Relaxed structures: P63mc AlN(11-20) on R-3m RbTmS2(10-14)

4 cells of AlN(11-20) on 3 of RbTmS2(10-14), with [0001] along [3-2-1-1]; the film is strained by +1.5% and −2.1% in the plane and +0.2% along its normal. The learned potential PET-MAD placed the film on the substrate, for up to three pairs of terminations. DFT then relaxed up to 6 Å on each side of the interface, with the rest of the substrate held and the rest of the film rigid, and the same atoms of each slab alone.

The interface (96 Al, 96 N, 21 Rb, 42 S and 21 Tm atoms), relaxed in r2SCAN+rVV10:
276
Lattice="3.9817 8.8867 0 -7.9634 8.8867 0 0 0 51.2" pbc="T T F"
Rb -3.977 6.901 6.766
Rb 0.005 6.901 6.766
S -5.971 9.548 6.824
S -1.989 9.548 6.824
S 1.992 9.548 6.824
Rb -3.977 15.787 6.766
Tm 0 2.396 7.271
S -1.991 4.309 7.258
Tm -3.982 11.283 7.271
Tm 0 11.283 7.271
S -5.973 13.196 7.258
S -1.991 13.196 7.258
S 0 2.485 9.919
S -3.982 11.372 9.919
S 0 11.372 9.919
Tm -1.992 4.403 10.024
Rb -5.971 8.766 10.017
Rb -1.989 8.766 10.017
Rb 1.993 8.766 10.017
Tm -5.973 13.29 10.024
Tm -1.992 13.29 10.024
S -3.982 6.242 10.234
S -0.001 6.242 10.234
S -3.982 15.129 10.234
S -1.991 4.356 12.81
S -5.973 13.243 12.81
S -1.991 13.243 12.81
Rb 0 1.751 13.042
Tm -3.982 6.194 13.042
Tm 0 6.194 13.042
Rb -3.982 10.637 13.042
Rb 0 10.637 13.042
Tm -3.982 15.081 13.042
S -5.973 8.032 13.274
S -1.991 8.032 13.274
S 1.991 8.032 13.274
S -3.982 6.14 15.761
S 0 6.14 15.761
S -3.982 15.027 15.761
Rb -1.991 3.535 15.993
Tm -5.973 7.978 15.993
Tm -1.991 7.978 15.993
Tm 1.991 7.978 15.993
Rb -5.973 12.421 15.993
Rb -1.991 12.421 15.993
S 0 0.929 16.225
S -3.982 9.816 16.225
S 0 9.816 16.225
S -5.973 7.924 18.712
S -1.991 7.924 18.712
S 1.991 7.924 18.712
Tm 0 0.875 18.944
Rb -3.982 5.319 18.944
Rb 0 5.319 18.944
Tm -3.982 9.762 18.944
Tm 0 9.762 18.944
Rb -3.982 14.205 18.944
S -1.991 2.713 19.176
S -5.973 11.6 19.176
S -1.991 11.6 19.176
S 0.014 0.868 21.69
S -4.018 9.741 21.652
S 0.049 9.736 21.674
Rb 2.021 7.106 21.819
Tm -1.972 2.701 21.886
Tm -1.963 11.541 21.868
Tm -5.992 11.647 21.919
Rb -5.998 7.073 21.983
Rb -1.96 7.187 22.005
S -0.059 4.551 22.104
S -3.961 4.501 22.161
S -3.934 13.351 22.216
S -1.91 11.357 24.55
Rb -4.213 8.924 24.709
S -6.104 11.749 24.658
Rb 0.028 0.136 24.827
S 1.626 6.676 24.821
S -1.891 2.796 24.924
Tm -0.117 4.823 24.92
Tm -0.038 13.292 24.928
Tm -3.893 13.03 24.992
Rb 0.002 9.136 25.113
S -2.32 6.423 25.214
S -2.227 14.941 25.216
N 0.202 5.142 27.21
Al 1.152 6.75 27.224
N -0.225 13.456 27.221
Al -1.092 2.348 27.324
Al -3.438 6.296 27.302
N -2.229 9.162 27.335
N 2.134 9.592 27.333
N -3.024 12.216 27.253
N 0.718 2.19 27.438
Al -1.725 10.893 27.374
Al -2.053 13.828 27.359
Al 1.41 3.823 27.545
N 2.942 6.689 27.462
N -4.773 7.542 27.48
Al -3.96 9.079 27.745
Al 3.372 8.376 27.755
N 0.314 7.787 28.714
N -1.722 3.403 28.778
Al -0.914 5.119 28.761
N -2.315 6.38 28.801
Al -1.541 8.116 28.756
Al 1.01 9.558 28.778
N -0.41 10.866 28.759
Al 0.401 12.572 28.767
Al -5.875 7.366 28.94
Al -6.589 10.293 28.939
Al -3.936 11.879 28.872
N -5.379 13.036 28.932
N -7.292 8.579 29.027
N -4.701 10.16 28.983
N -2.66 14.554 28.952
Al -4.532 14.722 28.956
Al -1.121 2.541 30.39
N 0.106 5.255 30.384
Al -3.375 6.259 30.398
Al 0.891 6.977 30.375
N -2.164 8.959 30.394
N 2.076 9.696 30.398
Al -1.414 10.697 30.393
N -2.839 11.94 30.423
N -0.168 13.416 30.39
N 0.755 2.305 30.484
Al 1.524 4.017 30.483
N 2.767 6.742 30.484
N -4.802 7.499 30.49
Al 3.527 8.464 30.528
Al -4.045 9.221 30.509
Al -2.038 13.648 30.454
N -1.7 3.411 31.972
Al -0.926 5.136 31.97
N -2.348 6.374 31.979
Al -5.894 7.351 32.004
N 0.294 7.85 31.961
Al -1.576 8.095 31.975
N -7.318 8.596 32.026
Al 1.054 9.58 31.978
N -4.682 10.101 32.017
Al -6.563 10.321 32.009
N -0.371 10.825 31.966
Al -3.901 11.813 31.988
Al 0.413 12.549 31.969
N -5.338 13.037 31.999
N -2.69 14.52 31.996
Al -4.57 14.755 32.01
N 0.791 2.306 33.545
Al -1.086 2.543 33.545
Al 1.565 4.026 33.544
N 0.136 5.264 33.544
Al -3.412 6.248 33.544
N 2.782 6.75 33.545
Al 0.905 6.986 33.545
N -4.841 7.486 33.544
Al 3.556 8.47 33.544
N -2.195 8.971 33.545
Al -4.072 9.208 33.545
N 2.127 9.707 33.544
Al -1.421 10.691 33.544
N -2.85 11.929 33.544
N -0.204 13.415 33.545
Al -2.082 13.651 33.545
N -1.697 3.417 35.099
Al -0.924 5.137 35.099
N -2.352 6.375 35.099
Al -5.901 7.359 35.099
N 0.293 7.86 35.099
Al -1.584 8.097 35.099
N -7.33 8.597 35.099
Al 1.067 9.58 35.099
N -4.684 10.082 35.099
Al -6.561 10.319 35.099
N -0.361 10.818 35.099
Al -3.91 11.802 35.099
Al 0.407 12.54 35.099
N -5.339 13.04 35.099
N -2.693 14.525 35.099
Al -4.57 14.762 35.099
N 0.791 2.306 36.654
Al -1.086 2.543 36.654
Al 1.565 4.026 36.653
N 0.136 5.264 36.653
Al -3.412 6.248 36.653
N 2.782 6.75 36.654
Al 0.905 6.986 36.654
N -4.841 7.486 36.653
Al 3.556 8.47 36.653
N -2.195 8.971 36.654
Al -4.072 9.208 36.654
N 2.127 9.707 36.653
Al -1.421 10.691 36.653
N -2.85 11.929 36.653
N -0.204 13.415 36.654
Al -2.082 13.651 36.654
N -1.697 3.417 38.209
Al -0.924 5.137 38.208
N -2.352 6.375 38.208
Al -5.901 7.359 38.208
N 0.293 7.86 38.209
Al -1.584 8.097 38.209
N -7.33 8.597 38.208
Al 1.067 9.58 38.208
N -4.684 10.082 38.209
Al -6.561 10.319 38.209
N -0.361 10.818 38.208
Al -3.91 11.802 38.208
Al 0.407 12.54 38.209
N -5.339 13.04 38.208
N -2.693 14.525 38.209
Al -4.57 14.762 38.209
N 0.791 2.309 39.758
Al -1.083 2.543 39.758
Al 1.563 4.028 39.757
N 0.139 5.266 39.758
Al -3.414 6.25 39.757
N 2.782 6.752 39.758
Al 0.908 6.986 39.758
N -4.838 7.488 39.758
Al 3.554 8.471 39.757
N -2.195 8.974 39.758
Al -4.069 9.208 39.758
N 2.13 9.71 39.758
Al -1.423 10.693 39.757
N -2.847 11.931 39.758
N -0.204 13.418 39.758
Al -2.078 13.651 39.758
N -1.69 3.412 41.315
Al -0.927 5.141 41.293
N -2.36 6.378 41.315
Al -5.905 7.362 41.293
N 0.301 7.855 41.315
Al -1.577 8.097 41.294
N -7.337 8.6 41.315
Al 1.063 9.584 41.293
N -4.676 10.077 41.315
Al -6.554 10.319 41.294
N -0.369 10.821 41.315
Al -3.914 11.806 41.293
Al 0.414 12.54 41.294
N -5.346 13.043 41.315
N -2.685 14.52 41.315
Al -4.563 14.762 41.294
N 0.797 2.316 42.87
Al -1.068 2.547 42.907
Al 1.558 4.041 42.907
N 0.141 5.276 42.869
Al -3.419 6.262 42.907
N 2.788 6.76 42.87
Al 0.922 6.99 42.907
N -4.836 7.498 42.869
Al 3.549 8.484 42.907
N -2.189 8.982 42.87
Al -4.055 9.212 42.907
N 2.132 9.72 42.869
Al -1.428 10.706 42.907
N -2.845 11.941 42.869
N -0.198 13.425 42.87
Al -2.064 13.655 42.907
Al -1.106 5.126 44.226
Al -6.083 7.348 44.226
Al -1.468 7.954 44.228
Al 0.885 9.57 44.226
Al -6.445 10.176 44.228
Al -4.092 11.791 44.226
Al 0.523 12.397 44.228
Al -4.454 14.619 44.228
N -1.676 3.45 44.4
N -2.34 6.414 44.399
N 0.315 7.894 44.4
N -7.317 8.636 44.399
N -4.662 10.116 44.4
N -0.349 10.857 44.399
N -5.326 13.079 44.399
N -2.671 14.559 44.4

The strained slab of P63mc AlN(11-20) alone (96 Al and 96 N atoms), relaxed in r2SCAN+rVV10:
192
Lattice="3.9817 8.8867 0 -7.9634 8.8867 0 0 0 30.24" pbc="T T F"
N 0.815 2.355 6.585
N 0.152 5.318 6.585
N 2.806 6.798 6.585
N -4.825 7.539 6.585
N -2.172 9.019 6.585
N 2.143 9.761 6.585
N -2.835 11.983 6.585
N -0.181 13.463 6.585
Al -0.971 2.421 6.756
Al 1.391 4.031 6.756
Al -3.586 6.253 6.756
Al 1.02 6.864 6.756
Al 3.382 8.475 6.756
Al -3.957 9.085 6.756
Al -1.595 10.696 6.756
Al -1.966 13.529 6.756
N -1.688 3.447 8.122
Al -0.925 5.169 8.08
N -2.342 6.404 8.122
Al -5.902 7.391 8.08
N 0.303 7.89 8.123
Al -1.563 8.12 8.08
N -7.319 8.626 8.122
Al 1.066 9.613 8.08
N -4.674 10.112 8.122
Al -6.54 10.341 8.08
N -0.351 10.848 8.122
Al -3.911 11.834 8.08
Al 0.428 12.563 8.08
N -5.328 13.069 8.122
N -2.683 14.555 8.123
Al -4.549 14.785 8.08
N 0.803 2.321 9.677
Al -1.075 2.561 9.693
Al 1.567 4.048 9.693
N 0.135 5.285 9.677
Al -3.41 6.27 9.693
N 2.794 6.764 9.677
Al 0.916 7.005 9.693
N -4.842 7.507 9.677
Al 3.558 8.491 9.693
N -2.183 8.986 9.677
Al -4.061 9.226 9.693
N 2.126 9.729 9.677
Al -1.419 10.713 9.693
N -2.852 11.95 9.677
N -0.192 13.429 9.677
Al -2.07 13.67 9.693
N -1.692 3.438 11.237
Al -0.917 5.157 11.231
N -2.344 6.395 11.236
Al -5.894 7.379 11.231
N 0.299 7.881 11.237
Al -1.575 8.117 11.232
N -7.321 8.617 11.236
Al 1.074 9.601 11.231
N -4.678 10.103 11.237
Al -6.553 10.339 11.232
N -0.353 10.838 11.236
Al -3.904 11.822 11.231
Al 0.415 12.561 11.232
N -5.33 13.06 11.236
N -2.687 14.546 11.237
Al -4.562 14.783 11.232
N 0.798 2.326 12.789
Al -1.079 2.562 12.789
Al 1.572 4.045 12.788
N 0.143 5.283 12.788
Al -3.405 6.267 12.788
N 2.789 6.769 12.789
Al 0.912 7.005 12.789
N -4.834 7.505 12.788
Al 3.563 8.489 12.788
N -2.188 8.991 12.789
Al -4.065 9.227 12.789
N 2.134 9.727 12.788
Al -1.414 10.71 12.788
N -2.843 11.948 12.788
N -0.197 13.434 12.789
Al -2.074 13.671 12.789
N -1.69 3.436 14.343
Al -0.917 5.156 14.343
N -2.345 6.394 14.343
Al -5.894 7.378 14.343
N 0.3 7.88 14.343
Al -1.577 8.116 14.343
N -7.322 8.616 14.343
Al 1.074 9.6 14.343
N -4.677 10.101 14.343
Al -6.554 10.338 14.343
N -0.354 10.838 14.343
Al -3.903 11.821 14.343
Al 0.414 12.56 14.343
N -5.331 13.059 14.343
N -2.686 14.545 14.343
Al -4.563 14.781 14.343
N 0.798 2.326 15.898
Al -1.079 2.562 15.898
Al 1.572 4.045 15.897
N 0.143 5.283 15.897
Al -3.405 6.267 15.897
N 2.789 6.769 15.898
Al 0.912 7.005 15.898
N -4.834 7.505 15.897
Al 3.563 8.489 15.897
N -2.188 8.991 15.898
Al -4.065 9.227 15.898
N 2.134 9.727 15.897
Al -1.414 10.71 15.897
N -2.843 11.948 15.897
N -0.197 13.434 15.898
Al -2.074 13.671 15.898
N -1.69 3.436 17.453
Al -0.917 5.156 17.452
N -2.345 6.394 17.452
Al -5.894 7.378 17.452
N 0.3 7.88 17.453
Al -1.577 8.116 17.453
N -7.322 8.616 17.452
Al 1.074 9.6 17.452
N -4.677 10.101 17.453
Al -6.554 10.338 17.453
N -0.354 10.838 17.452
Al -3.903 11.821 17.452
Al 0.414 12.56 17.453
N -5.331 13.059 17.452
N -2.686 14.545 17.453
Al -4.563 14.781 17.453
N 0.798 2.329 19.002
Al -1.075 2.562 19.002
Al 1.571 4.047 19.001
N 0.146 5.286 19.002
Al -3.406 6.269 19.001
N 2.789 6.772 19.002
Al 0.915 7.006 19.002
N -4.831 7.508 19.002
Al 3.561 8.491 19.001
N -2.188 8.993 19.002
Al -4.062 9.227 19.002
N 2.137 9.729 19.002
Al -1.416 10.713 19.001
N -2.84 11.951 19.002
N -0.197 13.437 19.002
Al -2.071 13.671 19.002
Al -0.92 5.16 20.537
Al -5.897 7.382 20.537
Al -1.57 8.116 20.538
Al 1.071 9.603 20.537
Al -6.547 10.338 20.538
Al -3.906 11.825 20.537
Al 0.421 12.56 20.538
Al -4.556 14.781 20.538
N -1.683 3.431 20.559
N -2.353 6.397 20.559
N 0.308 7.875 20.559
N -7.33 8.619 20.559
N -4.669 10.096 20.559
N -0.362 10.841 20.559
N -5.339 13.062 20.559
N -2.678 14.54 20.559
N 0.804 2.336 22.114
N 0.148 5.296 22.113
N 2.795 6.779 22.114
N -4.829 7.518 22.113
N -2.182 9.001 22.114
N 2.139 9.739 22.113
N -2.838 11.961 22.113
N -0.191 13.444 22.114
Al -1.061 2.566 22.151
Al 1.565 4.06 22.151
Al -3.412 6.282 22.151
Al 0.93 7.01 22.151
Al 3.556 8.503 22.151
Al -4.048 9.232 22.151
Al -1.421 10.725 22.151
Al -2.057 13.675 22.151
Al -1.098 5.146 23.47
Al -6.076 7.368 23.47
Al -1.46 7.973 23.472
Al 0.892 9.589 23.47
Al -6.438 10.195 23.472
Al -4.085 11.811 23.47
Al 0.53 12.417 23.472
Al -4.447 14.639 23.472
N -1.668 3.47 23.643
N -2.333 6.434 23.643
N 0.323 7.913 23.643
N -7.31 8.655 23.643
N -4.655 10.135 23.643
N -0.342 10.877 23.643
N -5.319 13.098 23.643
N -2.664 14.578 23.643
